Relaxed structures: Fm-3m CaS(100) on I4/mmm Ca4P2O(001)

5 cells of CaS(100) on 4 of Ca4P2O(001), with [031] along [010]; the film is strained by −0.2% and −0.2% in the plane and +0.4% along its normal. The learned potential PET-MAD placed the film on the substrate, for up to three pairs of terminations. DFT then relaxed up to 6 Å on each side of the interface, with the rest of the substrate held and the rest of the film rigid, and the same atoms of each slab alone.

The interface (83 Ca, 12 O, 24 P and 35 S atoms), relaxed in r2SCAN+rVV10:
154
Lattice="8.9659 0 0 0 8.9659 0 0 0 53.76" pbc="T T F"
Ca 0.003 0.005 6.869
Ca 4.485 0.005 6.869
Ca 0.003 4.488 6.869
Ca 4.485 4.488 6.869
P 2.236 2.239 7.318
P 6.719 2.239 7.318
P 2.236 6.722 7.318
P 6.719 6.722 7.318
O -0.001 4.481 9.338
O 4.482 4.481 9.338
O -0.001 8.964 9.338
O 4.482 8.964 9.338
Ca 4.48 2.241 9.382
Ca 8.963 2.241 9.382
Ca 2.239 4.482 9.379
Ca 6.722 4.482 9.379
Ca 4.48 6.724 9.382
Ca 8.963 6.724 9.382
Ca 2.239 8.965 9.379
Ca 6.722 8.965 9.379
P 2.241 2.241 11.439
P 6.724 2.241 11.439
P 2.241 6.724 11.439
P 6.724 6.724 11.439
Ca 0 0 11.998
Ca 4.483 0 11.998
Ca 0 4.483 11.998
Ca 4.483 4.483 11.998
Ca 2.241 2.241 14.302
Ca 6.724 2.241 14.302
Ca 2.241 6.724 14.302
Ca 6.724 6.724 14.302
P 0 0 14.861
P 4.483 0 14.861
P 0 4.483 14.861
P 4.483 4.483 14.861
Ca 2.241 0 16.902
Ca 6.724 0 16.902
Ca 0 2.241 16.902
O 2.241 2.241 16.902
Ca 4.483 2.241 16.902
O 6.724 2.241 16.902
Ca 2.241 4.483 16.902
Ca 6.724 4.483 16.902
Ca 0 6.724 16.902
O 2.241 6.724 16.902
Ca 4.483 6.724 16.902
O 6.724 6.724 16.902
P 0 0 18.943
P 4.483 0 18.943
P 0 4.483 18.943
P 4.483 4.483 18.943
Ca 2.241 2.241 19.502
Ca 6.724 2.241 19.502
Ca 2.241 6.724 19.502
Ca 6.724 6.724 19.502
Ca 0 0 21.806
Ca 4.483 0 21.806
Ca 0 4.483 21.806
Ca 4.483 4.483 21.806
P 2.241 2.241 22.365
P 6.724 2.241 22.365
P 2.241 6.724 22.365
P 6.724 6.724 22.365
Ca 4.485 2.214 24.364
Ca 0.006 2.279 24.373
O 4.462 4.446 24.423
Ca 2.211 4.481 24.449
Ca 6.693 4.512 24.363
O 8.926 4.507 24.427
Ca 0.029 6.756 24.441
Ca 6.758 8.933 24.382
O 0.025 0.045 24.48
Ca 4.436 6.694 24.459
Ca 2.276 8.944 24.453
O 4.527 8.946 24.458
P 2.183 6.66 26.44
P 2.336 2.195 26.467
P 6.766 2.28 26.503
P 6.649 6.71 26.471
Ca 0.173 0.349 26.943
Ca 4.379 4.234 26.927
Ca 8.673 4.694 26.944
Ca 4.786 8.898 26.938
Ca 6.849 2.442 29.578
S 0.481 1.446 29.765
S 4.244 3.512 29.757
S 7.903 5.073 29.77
Ca 5.141 6.187 29.825
S 5.838 8.824 29.753
Ca 3.139 0.779 29.894
Ca 1.629 4.336 29.882
S 2.421 7.029 30.01
Ca 8.666 7.723 29.968
Ca 0.549 1.584 32.634
S 6.863 2.486 32.621
Ca 4.223 3.42 32.643
Ca 7.785 5.129 32.646
Ca 5.944 8.805 32.633
S 3.262 0.756 32.675
S 1.517 4.259 32.661
S 5.127 6.097 32.653
Ca 2.411 6.987 32.705
S 8.627 7.845 32.692
Ca 3.286 0.703 35.498
S 0.596 1.599 35.498
Ca 6.872 2.496 35.498
S 4.183 3.392 35.498
Ca 1.493 4.289 35.498
S 7.769 5.185 35.498
Ca 5.079 6.082 35.498
S 2.389 6.979 35.498
Ca 8.666 7.875 35.498
S 5.976 8.772 35.498
S 3.286 0.703 38.35
Ca 0.596 1.599 38.35
S 6.872 2.496 38.35
Ca 4.183 3.392 38.35
S 1.493 4.289 38.35
Ca 7.769 5.185 38.35
S 5.079 6.082 38.35
Ca 2.389 6.979 38.35
S 8.666 7.875 38.35
Ca 5.976 8.772 38.35
Ca 3.286 0.703 41.202
S 0.596 1.599 41.202
Ca 6.872 2.496 41.202
S 4.183 3.392 41.202
Ca 1.493 4.289 41.202
S 7.769 5.185 41.202
Ca 5.079 6.082 41.202
S 2.389 6.979 41.202
Ca 8.666 7.875 41.202
S 5.976 8.772 41.202
S 3.288 0.701 44.026
S 6.874 2.494 44.026
S 1.494 4.287 44.026
S 5.081 6.08 44.026
S 8.667 7.874 44.026
Ca 0.6 1.597 44.061
Ca 4.186 3.39 44.061
Ca 7.773 5.184 44.061
Ca 2.393 6.977 44.061
Ca 5.98 8.77 44.061
Ca 3.292 0.698 46.821
Ca 6.878 2.491 46.821
Ca 1.499 4.285 46.821
Ca 5.085 6.078 46.821
Ca 8.671 7.871 46.821
S 0.602 1.596 46.904
S 4.188 3.389 46.904
S 7.774 5.182 46.904
S 2.395 6.976 46.904
S 5.981 8.769 46.904

The strained slab of Fm-3m CaS(100) alone (35 Ca and 35 S atoms), relaxed in r2SCAN+rVV10:
70
Lattice="8.9659 0 0 0 8.9659 0 0 0 30.24" pbc="T T F"
S 0.602 1.605 6.564
S 4.189 3.399 6.564
S 7.775 5.192 6.564
S 2.395 6.985 6.564
S 5.982 8.778 6.564
Ca 3.292 0.709 6.658
Ca 6.879 2.502 6.658
Ca 1.499 4.295 6.658
Ca 5.085 6.088 6.658
Ca 8.671 7.881 6.658
S 3.291 0.71 9.438
Ca 0.601 1.607 9.416
S 6.877 2.503 9.438
Ca 4.188 3.4 9.416
S 1.498 4.296 9.438
Ca 7.774 5.193 9.416
S 5.084 6.09 9.438
Ca 2.394 6.986 9.416
S 8.67 7.883 9.438
Ca 5.981 8.779 9.416
Ca 3.289 0.712 12.268
S 0.6 1.608 12.268
Ca 6.876 2.505 12.268
S 4.186 3.401 12.268
Ca 1.496 4.298 12.268
S 7.772 5.195 12.268
Ca 5.083 6.091 12.268
S 2.393 6.988 12.268
Ca 8.669 7.884 12.268
S 5.979 8.781 12.268
S 3.289 0.712 15.12
Ca 0.6 1.608 15.12
S 6.876 2.505 15.12
Ca 4.186 3.401 15.12
S 1.496 4.298 15.12
Ca 7.772 5.195 15.12
S 5.083 6.091 15.12
Ca 2.393 6.988 15.12
S 8.669 7.884 15.12
Ca 5.979 8.781 15.12
Ca 3.289 0.712 17.972
S 0.6 1.608 17.972
Ca 6.876 2.505 17.972
S 4.186 3.401 17.972
Ca 1.496 4.298 17.972
S 7.772 5.195 17.972
Ca 5.083 6.091 17.972
S 2.393 6.988 17.972
Ca 8.669 7.884 17.972
S 5.979 8.781 17.972
S 3.291 0.71 20.797
Ca 0.604 1.606 20.831
S 6.877 2.503 20.797
Ca 4.19 3.399 20.831
S 1.498 4.296 20.797
Ca 7.776 5.193 20.831
S 5.084 6.09 20.797
Ca 2.397 6.986 20.831
S 8.671 7.883 20.797
Ca 5.983 8.779 20.831
Ca 3.295 0.707 23.592
Ca 6.882 2.501 23.592
Ca 1.502 4.294 23.592
Ca 5.088 6.087 23.592
Ca 8.675 7.88 23.592
S 0.605 1.605 23.675
S 4.191 3.398 23.675
S 7.778 5.192 23.675
S 2.398 6.985 23.675
S 5.985 8.778 23.675
